Relaxed structures from a DFT study of N on O's site in a stack of amorphous Ta2O5 between TiN(001) electrodes with 5.2 more O per nm²

They can include metastable forms and reference structures, such as a clean host or a free molecule. Learned potentials proposed many of the starting structures, and made any amorphous part.

A periodic cell (N66O111Ta40Ti65), relaxed in r2SCAN:
282
Lattice="10.79 0 0 0 10.79 0 -1.1909 1.031 29.9205" pbc="T T T"
Ti 9.655 1.365 0.044
Ti 4.66 4.622 0.002
Ti 10.451 7.917 0.039
Ti 7.974 9.638 0.003
Ti 7.144 2.936 0.139
Ti 0.615 3.805 0.108
Ti 6.361 7.155 0.108
Ti 1.346 10.45 0.133
N 2.623 4.226 0.222
N 8.415 7.525 0.25
N 7.573 0.886 0.307
N 0.982 1.744 0.289
N 5.065 2.542 0.271
N 9.237 3.359 0.307
N 6.782 5.023 0.297
N 0.105 5.898 0.251
N 4.233 6.751 0.261
N 1.809 8.401 0.285
N 5.948 9.231 0.281
N 10.075 10.036 0.291
N 3.425 0.109 0.383
Ti 5.515 0.498 0.398
N 5.514 0.494 2.338
N 9.67 1.321 2.329
N 7.164 2.973 2.313
N 0.539 3.818 2.292
Ti 2.615 4.223 2.326
N 4.678 4.647 2.299
Ti 6.769 5.065 2.332
N 8.833 5.465 2.322
Ti 0.111 5.889 2.318
N 2.188 6.301 2.305
Ti 4.244 6.71 2.309
N 6.339 7.121 2.296
Ti 8.421 7.531 2.336
N 10.491 7.954 2.296
Ti 1.802 8.363 2.331
N 3.854 8.793 2.331
N 8.004 9.613 2.317
Ti 10.078 10.028 2.344
N 1.35 10.447 2.308
Ti 3.392 0.083 2.394
Ti 7.636 0.896 2.392
Ti 0.962 1.747 2.356
N 3.02 2.161 2.38
Ti 5.048 2.608 2.377
Ti 9.251 3.408 2.353
Ti 5.922 9.16 2.376
Ti 5.522 0.488 4.426
Ti 0.526 3.823 4.446
N 2.609 4.229 4.434
N 0.109 5.883 4.433
N 4.266 6.711 4.444
Ti 6.345 7.125 4.434
N 1.772 8.372 4.434
Ti 1.354 10.441 4.441
N 7.591 0.904 4.489
Ti 9.654 1.327 4.469
N 0.943 1.735 4.458
Ti 3.028 2.156 4.525
N 5.099 2.569 4.479
Ti 7.17 2.986 4.465
N 9.245 3.398 4.467
Ti 4.683 4.643 4.452
N 6.755 5.054 4.476
Ti 8.828 5.465 4.454
Ti 2.185 6.298 4.471
N 8.411 7.539 4.455
Ti 10.479 7.945 4.464
Ti 3.852 8.782 4.482
N 5.929 9.198 4.467
Ti 8.003 9.616 4.461
N 10.07 10.035 4.457
N 3.435 10.862 4.48
Ti 2.622 4.232 6.546
Ti 0.071 5.874 6.539
Ti 1.768 8.388 6.527
N 5.521 0.49 6.594
Ti 7.598 0.9 6.592
N 9.652 1.325 6.631
Ti 0.914 1.708 6.558
N 3.028 2.145 6.632
Ti 5.142 2.579 6.591
N 7.177 2.987 6.646
Ti 9.222 3.409 6.592
N 0.527 3.81 6.583
N 4.693 4.632 6.615
Ti 6.761 5.072 6.62
N 8.817 5.474 6.593
N 2.187 6.295 6.591
Ti 4.307 6.683 6.553
N 6.337 7.121 6.601
Ti 8.374 7.525 6.59
N 10.474 7.96 6.588
N 3.852 8.774 6.584
Ti 5.942 9.201 6.577
N 8.002 9.62 6.616
Ti 10.063 10.052 6.56
N 1.355 10.445 6.587
Ti 3.442 10.856 6.566
N 0.969 1.716 8.607
Ti 3.019 2.133 8.626
N 9.267 3.431 8.625
N 2.61 4.21 8.577
N 0.094 5.885 8.606
N 4.26 6.678 8.644
N 8.388 7.534 8.64
N 1.751 8.358 8.567
N 5.915 9.198 8.59
N 3.434 10.865 8.636
N 7.597 0.907 8.703
N 5.116 2.55 8.681
N 6.744 5.08 8.728
Ti 2.186 6.282 8.728
Ti -0.27 7.971 8.71
Ti 3.82 8.737 8.704
N 10.067 10.06 8.655
Ti 0.527 3.839 8.775
Ti 9.697 1.317 8.945
Ti 7.212 3.004 8.904
Ti 8.001 9.622 8.942
Ti 1.34 10.447 8.924
Ti 5.523 0.468 8.972
Ti 4.622 4.593 9.01
Ti 6.284 7.139 9.027
Ti 8.844 5.541 9.113
O 3.633 8.807 10.53
O 0.642 3.739 10.572
O 2.16 6.147 10.638
O -0.305 7.991 10.564
O 7.532 3.156 10.721
O 7.769 9.517 10.739
O 1.604 10.449 10.687
O 5.253 10.996 10.712
O 10.011 1.487 10.777
O 4.26 4.285 10.783
O 6.158 7.454 10.791
O 8.995 5.827 10.89
O 3.213 1.706 11.176
Ta 3.442 10.433 11.399
Ta 0.195 2.553 11.997
Ta 9.848 7.226 12.08
Ta 6.686 8.783 12.161
Ta 3.93 3.076 12.286
Ta 2.171 5.67 12.373
O 5.751 2.757 12.479
Ta 7.551 3.464 12.571
O 9.567 3.472 12.711
O 1.981 3.69 12.674
O 4.762 9.489 12.673
O 0.363 6.028 12.841
O 8.153 7.759 12.828
O 2.884 7.243 13.046
O -0.096 8.74 12.985
O 0.794 1.107 13.116
O 6.96 5.125 13.202
O 2.556 10.011 13.183
O 7.059 10.36 13.226
O 4.087 4.977 13.317
O 5.621 7.55 13.627
O 3.823 2.012 14.026
O 7.761 2.222 13.993
Ta 0.631 10.148 13.954
Ta 3.769 8.566 14.108
O 9.523 10.723 14.138
Ta 5.551 5.755 14.424
Ta 7.853 11.257 14.68
O 1.669 8.507 14.944
O 5.632 3.94 15.332
O 4.179 6.867 15.447
Ta 4.585 2.413 15.643
O 4.233 9.743 15.553
O 6.014 1.027 15.71
O 7.029 6.287 15.8
O 9.706 7.921 15.775
O 7.208 9.668 15.789
O 0.543 10.564 15.853
O 3.091 3.523 16.146
O 0.889 5.76 16.32
O 8.863 1.085 16.494
Ta 0.802 7.613 16.457
Ta 7.949 8.023 16.479
O 0.481 2.773 16.552
Ta 5.409 10.244 17.008
Ta 0.058 1.085 17.129
O 5.759 8.337 17.215
O 4.185 1.297 17.336
Ta 1.785 4.221 17.282
O 2.508 7.979 17.31
O 7.619 3.311 17.486
O 5.275 5.388 17.505
Ta 4.102 6.957 17.521
Ta 7.086 5.117 17.694
O 8.395 6.538 17.849
O 2.854 5.564 18.015
O 8.505 8.977 17.983
O 6.71 11.13 18.232
O 1.549 11.302 18.19
Ta 8.047 1.617 18.306
O 0.102 7.815 18.252
O 4.117 10.004 18.605
O 2.673 2.919 18.679
O 9.81 1.095 18.766
Ta 3.161 0.96 19.083
N 1.341 3.448 19.071
O 4.559 7.476 19.253
Ta 9.332 7.803 19.358
O 7.003 5.147 19.523
O 7.983 2.411 20.065
O 7.414 8.005 20.179
O 4.658 1.167 20.394
O 9.21 6.276 20.423
Ta 3.732 8.792 20.352
O 2.49 10.281 20.635
O 1.978 1.7 20.679
O 9.711 9.054 20.79
O 2.598 4.782 21.034
Ta 1.299 3.468 21.101
Ta 7.259 6.306 21.158
O 2.807 7.479 21.224
O 7.148 10.65 21.225
O -0.556 3.615 21.302
O 5.384 6.043 21.407
O 4.89 9.31 21.664
Ta 8.389 3.075 21.814
Ta 8.173 9.223 21.88
Ta 5.628 0.788 22.004
O 7.847 4.777 22.248
Ta 3.658 5.922 22.224
O 6.603 2.3 22.338
Ta 2.127 11.402 22.371
O 7.562 7.584 22.642
O 1.826 2.668 22.907
O 3.906 1.396 22.957
O 0.473 11.186 23.075
O 4.093 4.364 23.235
O 1.814 5.923 23.201
O 9.105 2.14 23.28
O 2.81 9.86 23.4
O 8.894 10.083 23.351
O 4.304 7.284 23.482
O 5.798 10.422 23.636
Ta 4.433 9.115 23.873
Ta 3.353 2.957 24.339
Ta 9.669 11.524 24.455
Ta 1.323 5.895 24.939
O 0.449 7.628 25.014
O 2.295 4.147 25.257
O 5.054 3.072 25.357
O -0.327 5.051 25.411
O 2.902 1.43 25.534
O 0.25 1.415 25.584
O 4.445 8.791 25.711
O 8.322 1.237 25.762
O 7.829 4.245 25.89
O 9.554 10.013 25.886
O 5.5 5.964 26.011
O 2.643 6.742 26
O 1.3 9.848 26.297
Ta 6.057 4.207 26.407
O 9.208 7.214 26.433
Ta -0.092 8.567 26.55
Ta 9.133 5.421 26.744
Ta 4.287 7.159 26.802
Ta 1.659 11.666 26.833
Ta 8.795 11.195 27.444
O 1.927 2.514 28.02
O 0.809 7.643 28.038
O 7.617 5.99 28.06
O 7.081 10.708 28.113
O -0.058 11.472 28.132
O 8.551 2.2 28.194
O 5.838 3.752 28.157
O -0.631 4.843 28.174
O 3.676 5.865 28.159
O 5.06 8.139 28.209
O 9.373 9.26 28.162
O 2.729 10.562 28.171
Ti 1.86 3.066 29.705
Ti 7.613 6.395 29.779
Ti 1.015 7.421 29.818
Ti 2.691 9.939 29.824

A periodic cell (N66O111Ta40Ti65), relaxed in r2SCAN:
282
Lattice="10.79 0 0 0 10.79 0 -1.1909 1.031 29.9205" pbc="T T T"
Ti 9.655 1.355 0.036
Ti 10.453 7.914 0.004
Ti 7.132 2.913 0.081
Ti 0.609 3.792 0.085
Ti 6.355 7.147 0.077
Ti 1.336 10.435 0.094
N 2.618 4.217 0.211
N 0.103 5.884 0.247
N 4.235 6.73 0.25
N 8.411 7.516 0.238
N 7.566 0.875 0.296
N 0.972 1.73 0.291
N 5.071 2.527 0.257
N 9.233 3.348 0.297
N 6.775 5.015 0.277
N 1.798 8.388 0.281
N 5.947 9.22 0.277
N 10.074 10.018 0.296
N 3.42 0.095 0.385
Ti 5.512 0.479 0.385
N 5.51 0.482 2.324
N 9.665 1.309 2.321
N 7.16 2.962 2.301
Ti 9.238 3.398 2.339
N 0.536 3.806 2.288
Ti 2.619 4.213 2.309
N 4.676 4.634 2.299
Ti 6.757 5.051 2.314
N 8.828 5.453 2.316
Ti 0.111 5.878 2.309
N 2.185 6.287 2.3
Ti 4.242 6.688 2.298
N 6.337 7.109 2.285
Ti 8.421 7.518 2.323
N 10.487 7.94 2.296
Ti 1.794 8.351 2.324
N 3.851 8.778 2.329
N 8 9.6 2.314
Ti 10.078 10.01 2.34
N 1.348 10.435 2.308
Ti 7.633 0.887 2.382
Ti 0.954 1.734 2.35
N 3.017 2.15 2.368
Ti 5.052 2.607 2.363
Ti 5.922 9.142 2.369
Ti 3.384 10.861 2.389
Ti 5.517 0.474 4.422
Ti 0.521 3.812 4.442
N 2.605 4.217 4.429
Ti 8.824 5.452 4.446
N 0.106 5.871 4.429
N 4.263 6.698 4.44
Ti 6.342 7.112 4.428
N 8.407 7.527 4.449
N 1.768 8.358 4.434
Ti 1.352 10.428 4.446
N 7.587 0.892 4.48
Ti 9.65 1.315 4.454
N 0.94 1.723 4.453
Ti 3.023 2.147 4.508
N 5.095 2.557 4.466
Ti 7.165 2.975 4.452
N 9.24 3.385 4.456
Ti 4.679 4.632 4.452
N 6.751 5.041 4.465
Ti 2.182 6.283 4.463
Ti 10.474 7.931 4.459
Ti 3.849 8.769 4.471
N 5.925 9.185 4.461
Ti 7.999 9.603 4.451
N 10.066 10.022 4.455
N 3.43 10.849 4.475
Ti 2.62 4.221 6.546
Ti 0.071 5.864 6.538
Ti 1.766 8.37 6.529
N 5.517 0.477 6.58
Ti 7.598 0.886 6.588
N 9.649 1.311 6.612
Ti 0.907 1.697 6.551
N 3.022 2.133 6.636
Ti 5.139 2.565 6.583
N 7.172 2.973 6.628
Ti 9.215 3.39 6.585
N 0.522 3.798 6.569
N 4.689 4.621 6.601
Ti 6.756 5.06 6.618
N 8.814 5.462 6.581
N 2.184 6.282 6.592
Ti 4.3 6.673 6.554
N 6.334 7.11 6.588
Ti 8.373 7.517 6.591
N 10.471 7.947 6.588
N 3.848 8.764 6.584
Ti 5.938 9.189 6.577
N 7.996 9.607 6.603
Ti 10.056 10.038 6.56
N 1.35 10.431 6.585
Ti 3.435 10.845 6.562
N 0.964 1.705 8.601
N 9.25 3.41 8.609
N 2.6 4.193 8.573
N 0.092 5.875 8.601
N 4.253 6.678 8.641
N 8.387 7.528 8.637
N 1.751 8.338 8.573
N 5.91 9.19 8.586
N 3.428 10.862 8.617
N 7.597 0.894 8.693
Ti 3.007 2.119 8.659
N 5.115 2.527 8.651
N 6.749 5.063 8.717
Ti -0.277 7.957 8.738
Ti 3.817 8.725 8.74
N 10.061 10.044 8.655
Ti 0.52 3.825 8.78
Ti 2.185 6.267 8.771
Ti 7.222 2.988 8.921
Ti 1.335 10.434 8.92
Ti 5.512 0.467 8.974
Ti 9.696 1.306 8.989
Ti 4.636 4.565 9.019
Ti 7.991 9.611 8.976
Ti 8.833 5.529 9.119
Ti 6.279 7.136 9.05
O 0.548 3.73 10.544
O 3.634 8.856 10.538
O -0.307 7.96 10.575
O 7.518 3.119 10.713
O 4.33 4.22 10.719
O 2.18 6.09 10.651
O 7.743 9.522 10.745
O 1.59 10.439 10.676
O 5.234 11.034 10.703
O 10.012 1.465 10.768
O 6.162 7.462 10.775
O 8.969 5.815 10.876
O 3.159 1.735 11.137
Ta 3.413 10.495 11.429
Ta 0.191 2.561 12.04
Ta 9.819 7.211 12.108
Ta 6.651 8.806 12.22
Ta 3.903 3.096 12.35
Ta 2.149 5.671 12.421
O 5.724 2.73 12.462
Ta 7.505 3.444 12.581
O 1.861 3.644 12.633
O 9.529 3.446 12.716
O 4.738 9.573 12.688
O 8.117 7.736 12.826
O 0.296 6.003 12.862
O 2.806 7.27 13.045
O -0.137 8.721 13.005
O 0.756 1.089 13.117
O 6.911 5.109 13.148
O 3.913 4.918 13.194
O 2.518 10.025 13.179
O 7.082 10.329 13.277
O 5.535 7.557 13.521
O 3.786 1.979 13.985
O 7.718 2.246 14.034
Ta 0.603 10.125 13.974
Ta 3.757 8.581 14.112
O 9.517 10.757 14.158
Ta 5.7 5.833 14.547
Ta 7.857 11.293 14.757
O 1.687 8.516 14.955
O 5.521 4.008 15.266
O 4.217 6.87 15.427
O 4.25 9.718 15.548
Ta 4.499 2.438 15.649
O 7.109 6.486 15.568
O 5.997 1.031 15.723
O 7.261 9.694 15.826
O 9.707 7.97 15.876
O 0.517 10.465 15.878
O 3.022 3.394 16.165
O 0.974 5.85 16.257
O 8.874 1.064 16.53
Ta 0.823 7.669 16.512
O 0.55 2.684 16.601
Ta 7.946 8.09 16.573
Ta 5.384 10.307 17.056
Ta 0.103 1.011 17.158
O 5.782 8.374 17.231
O 4.184 1.301 17.335
Ta 1.656 4.276 17.354
O 2.544 7.997 17.351
O 5.545 5.517 17.482
Ta 4.141 6.962 17.521
O 7.652 3.265 17.562
O 3.032 5.488 17.889
O 8.353 6.514 17.922
Ta 7.194 5.032 18.068
O 8.494 8.976 18.115
O 6.734 11.132 18.245
O 1.589 11.251 18.201
O 0.099 7.807 18.332
Ta 8.1 1.586 18.386
O 4.15 10.066 18.639
O 9.88 1.069 18.801
O 2.541 2.953 18.778
N 0.429 4.438 18.785
Ta 3.14 1.09 19.154
O 4.55 7.462 19.264
Ta 9.348 7.796 19.467
O 7.007 4.96 19.842
O 8.079 2.388 20.125
O 4.692 1.384 20.334
Ta 1.231 3.671 20.288
O 7.374 7.952 20.286
Ta 3.711 8.814 20.327
O 9.18 6.299 20.552
O 1.82 1.79 20.742
O 2.643 10.427 20.678
O 2.497 4.866 20.904
O 9.594 9.107 20.858
O 7.055 10.717 21.104
O 2.718 7.524 21.168
O -0.415 3.488 21.31
Ta 7.247 6.329 21.401
O 5.369 6.041 21.508
O 4.92 9.131 21.648
Ta 8.577 3.154 21.837
Ta 7.989 9.295 21.864
Ta 5.652 1.009 21.969
Ta 3.555 5.932 22.17
O 6.696 2.427 22.344
O 8.009 4.832 22.405
Ta 2.07 11.561 22.429
O 7.424 7.668 22.783
O 3.98 1.503 22.909
O 0.422 11.054 23.092
O 3.988 4.362 23.173
O 1.783 5.91 23.213
O 9.157 2.172 23.332
O 1.799 2.458 23.34
O 8.758 10.154 23.329
O 2.89 10.004 23.423
O 4.123 7.302 23.451
O 5.843 10.47 23.47
Ta 4.481 9.146 23.73
Ta 3.34 2.987 24.354
Ta 9.708 11.487 24.387
Ta 1.399 5.907 24.967
O 0.463 7.631 24.999
O 5.166 3.053 25.289
O 2.454 4.279 25.379
O -0.241 5.053 25.45
O 0.291 1.384 25.584
O 4.7 8.778 25.592
O 3.023 1.472 25.676
O 8.35 1.225 25.761
O 7.869 4.268 25.86
O 9.581 9.996 25.858
O 5.499 5.935 25.955
O 2.666 6.917 26.018
O 1.341 9.839 26.309
Ta 6.086 4.193 26.36
O 9.219 7.212 26.41
Ta -0.059 8.572 26.515
Ta 9.167 5.425 26.713
Ta 4.358 7.239 26.686
Ta 1.685 11.681 26.808
Ta 8.795 11.196 27.4
O 1.89 2.52 28.044
O 0.792 7.618 28.039
O 5.852 3.74 28.131
O 3.708 5.867 28.108
O 7.635 6.001 28.053
O 9.362 9.247 28.147
O 7.078 10.707 28.1
O -0.071 11.456 28.138
O 8.552 2.189 28.196
O -0.638 4.825 28.178
O 5.036 8.157 28.189
O 2.731 10.541 28.19
Ti 1.854 3.061 29.715
Ti 3.485 5.665 29.82
Ti 7.613 6.385 29.761
Ti 1.004 7.396 29.798
Ti 2.687 9.922 29.819
Ti 6.785 10.656 29.895

A periodic cell (N66O111Ta40Ti65), relaxed in r2SCAN:
282
Lattice="10.79 0 0 0 10.79 0 -1.1909 1.031 29.9205" pbc="T T T"
Ti 9.652 1.369 0.039
Ti 10.451 7.929 0
Ti 7.128 2.927 0.071
Ti 0.607 3.807 0.091
Ti 6.344 7.156 0.055
Ti 1.329 10.448 0.09
N 2.611 4.227 0.214
N 8.404 7.527 0.235
N 7.564 0.89 0.294
N 0.972 1.743 0.288
N 5.065 2.538 0.259
N 9.227 3.359 0.299
N 6.766 5.028 0.279
N 0.102 5.9 0.251
N 4.228 6.745 0.251
N 1.795 8.404 0.279
N 5.942 9.233 0.271
N 10.073 10.032 0.296
N 3.421 0.107 0.382
Ti 5.511 0.494 0.386
N 5.512 0.493 2.325
N 9.667 1.32 2.32
N 7.162 2.974 2.301
Ti 9.238 3.406 2.34
N 0.537 3.817 2.288
Ti 2.619 4.222 2.315
N 4.676 4.645 2.297
Ti 6.756 5.064 2.316
N 8.829 5.465 2.308
Ti 0.115 5.893 2.311
N 2.187 6.3 2.3
Ti 4.243 6.703 2.298
N 6.337 7.121 2.283
Ti 8.419 7.531 2.323
N 10.489 7.952 2.296
Ti 1.796 8.365 2.325
N 3.852 8.79 2.327
N 8.001 9.612 2.311
Ti 10.081 10.022 2.34
N 1.35 10.446 2.305
Ti 3.386 0.083 2.388
Ti 7.635 0.899 2.382
Ti 0.958 1.744 2.351
N 3.019 2.16 2.37
Ti 5.055 2.616 2.365
Ti 5.922 9.152 2.367
Ti 5.525 0.484 4.423
Ti 0.529 3.822 4.443
N 2.613 4.226 4.432
Ti 8.832 5.462 4.443
N 0.114 5.881 4.431
N 4.271 6.708 4.44
Ti 6.349 7.122 4.43
N 8.414 7.537 4.449
N 1.776 8.368 4.435
Ti 8.006 9.612 4.45
Ti 1.36 10.438 4.446
N 7.595 0.902 4.481
Ti 9.658 1.325 4.455
N 0.948 1.732 4.454
Ti 3.031 2.155 4.508
N 5.103 2.567 4.469
Ti 7.172 2.985 4.452
N 9.248 3.395 4.456
Ti 4.687 4.641 4.451
N 6.758 5.051 4.465
Ti 2.19 6.295 4.462
Ti 10.482 7.941 4.46
Ti 3.857 8.779 4.471
N 5.933 9.195 4.46
N 10.074 10.032 4.456
N 3.438 10.859 4.476
Ti 2.633 4.229 6.55
Ti 0.086 5.875 6.539
Ti 1.778 8.378 6.531
N 5.53 0.485 6.581
Ti 7.612 0.895 6.589
N 9.663 1.319 6.612
Ti 0.923 1.704 6.554
N 3.037 2.141 6.642
Ti 5.151 2.574 6.587
N 7.186 2.982 6.627
Ti 9.228 3.4 6.585
N 0.536 3.807 6.57
N 4.703 4.629 6.602
Ti 6.771 5.069 6.619
N 8.828 5.471 6.578
N 2.197 6.29 6.593
Ti 4.312 6.68 6.555
N 6.348 7.117 6.588
Ti 8.387 7.524 6.592
N 10.484 7.956 6.591
N 3.861 8.773 6.584
Ti 5.954 9.196 6.577
N 8.01 9.614 6.602
Ti 10.069 10.045 6.562
N 1.363 10.439 6.586
Ti 3.448 10.856 6.564
N 0.983 1.711 8.602
N 9.273 3.418 8.606
N 2.617 4.202 8.574
N 0.111 5.884 8.606
N 4.272 6.686 8.641
N 8.408 7.533 8.642
N 1.768 8.345 8.575
N 5.929 9.195 8.588
N 3.447 10.867 8.618
N 7.616 0.901 8.694
Ti 3.026 2.122 8.679
N 5.135 2.534 8.652
N 6.769 5.069 8.72
Ti -0.26 7.965 8.746
Ti 3.838 8.732 8.735
N 10.079 10.05 8.657
Ti 0.539 3.834 8.778
Ti 2.203 6.277 8.789
Ti 7.247 3 8.933
Ti 1.356 10.438 8.928
Ti 5.535 0.475 8.971
Ti 9.717 1.31 8.988
Ti 4.655 4.573 9.015
Ti 8.01 9.615 8.982
Ti 8.858 5.537 9.134
Ti 6.3 7.141 9.058
O 0.582 3.742 10.544
O 3.66 8.854 10.535
O -0.273 7.976 10.587
O 7.582 3.13 10.707
O 4.351 4.231 10.711
O 2.222 6.106 10.664
O 7.774 9.514 10.748
O 1.624 10.438 10.68
O 5.264 11.043 10.7
O 10.05 1.463 10.765
O 6.198 7.452 10.784
O 9.019 5.812 10.885
O 3.194 1.736 11.105
Ta 3.455 10.49 11.427
Ta 0.249 2.554 12.026
Ta 9.889 7.205 12.124
Ta 6.71 8.785 12.239
Ta 3.963 3.079 12.343
O 5.789 2.754 12.425
Ta 2.215 5.644 12.43
Ta 7.577 3.437 12.591
O 1.922 3.625 12.624
O 9.595 3.423 12.734
O 4.798 9.537 12.667
O 8.186 7.719 12.832
O 0.363 5.979 12.863
O 0.861 1.085 13.083
O 2.884 7.215 13.106
O -0.064 8.69 13.057
O 3.981 4.872 13.208
O 7.006 5.09 13.205
O 2.588 9.999 13.176
O 7.132 10.322 13.265
O 5.615 7.541 13.562
O 3.901 1.926 13.95
O 7.742 2.234 14.03
Ta 0.666 10.15 13.962
Ta 3.842 8.566 14.117
O 9.594 10.812 14.101
Ta 5.801 5.814 14.609
Ta 7.917 11.27 14.757
O 1.815 8.525 14.989
O 5.587 4.035 15.396
O 4.361 6.821 15.521
O 4.33 9.689 15.54
Ta 4.536 2.43 15.641
O 6.078 0.952 15.732
O 7.186 6.463 15.672
O 7.573 9.553 15.72
O 0.586 10.503 15.844
O 3.03 3.439 15.982
O 9.842 7.893 15.995
O 1.17 5.894 16.383
O 8.902 1.076 16.519
Ta 1.006 7.696 16.538
O 0.636 2.69 16.624
Ta 8.068 8.031 16.617
Ta 0.126 1.033 17.138
Ta 5.336 10.343 17.118
O 4.195 1.312 17.239
O 5.861 8.439 17.258
O 2.725 7.977 17.429
Ta 1.879 4.184 17.451
Ta 4.329 6.972 17.617
O 7.78 3.29 17.712
O 3.255 5.453 17.9
O 5.874 5.613 17.91
O 8.676 6.419 18.088
O 8.515 8.891 18.238
O 6.772 11.064 18.246
O 1.606 11.281 18.169
O 0.3 8.134 18.345
Ta 8.135 1.527 18.429
Ta 7.494 5.011 18.414
O 2.81 2.966 18.586
O 4.087 10.125 18.628
N 0.387 4.375 18.695
O 9.894 1.005 18.799
Ta 3.035 1.207 19.223
O 4.637 7.592 19.347
Ta 9.629 7.889 19.485
O 7.989 2.188 20.209
O 4.682 1.247 20.328
O 7.482 4.837 20.258
Ta 3.553 8.894 20.275
Ta 0.503 4.756 20.462
O -0.423 6.404 20.484
O 7.811 7.502 20.552
O 2.431 10.439 20.64
O 1.891 1.951 20.704
O 2.36 4.92 20.802
O 9.645 9.188 20.868
O 2.585 7.543 21.054
O 7.003 10.511 21.263
O -0.763 3.659 21.38
O 5.171 5.978 21.435
Ta 6.951 6.23 21.738
O 4.672 9.321 21.663
Ta 8.265 3.156 21.889
Ta 8.037 9.177 21.949
Ta 5.495 0.872 22.001
Ta 3.306 5.925 22.135
Ta 1.918 0.915 22.307
O 6.467 2.381 22.326
O 7.745 4.838 22.745
O 3.843 1.545 22.841
O 7.075 7.738 22.907
O 0.222 11.204 22.939
O 3.85 4.406 23.145
O 1.539 5.847 23.126
O 8.928 2.113 23.282
O 1.673 2.517 23.375
O 3.885 7.344 23.361
O 8.745 10.005 23.427
O 2.656 10.1 23.4
O 5.591 10.497 23.608
Ta 4.204 9.194 23.741
Ta 3.246 2.988 24.324
Ta 9.667 11.483 24.361
Ta 1.277 5.875 24.94
O 0.408 7.632 24.986
O 5.095 3.108 25.254
O 2.354 4.276 25.354
O 0.251 1.364 25.54
O -0.336 5.053 25.458
O 4.415 8.776 25.597
O 2.978 1.493 25.664
O 8.31 1.241 25.757
O 7.794 4.304 25.88
O 5.426 5.985 25.937
O 9.568 10.021 25.86
O 2.557 6.82 26.026
Ta 6.004 4.232 26.347
O 1.321 9.837 26.294
O 9.183 7.232 26.416
Ta -0.086 8.583 26.518
Ta 4.237 7.226 26.7
Ta 9.084 5.454 26.759
Ta 1.65 11.68 26.8
Ta 8.772 11.225 27.389
O 1.872 2.523 28.034
O 0.775 7.643 28.041
O 5.81 3.761 28.12
O 3.661 5.863 28.124
O 7.602 6.032 28.077
O 9.353 9.264 28.142
O 7.067 10.723 28.103
O -0.083 11.475 28.123
O 8.546 2.212 28.196
O -0.665 4.85 28.181
O 4.995 8.156 28.173
O 2.702 10.555 28.176
Ti 1.848 3.068 29.706
Ti 3.47 5.668 29.848
Ti 7.602 6.409 29.798
Ti 0.999 7.414 29.801
Ti 2.68 9.94 29.812
Ti 6.781 10.667 29.899
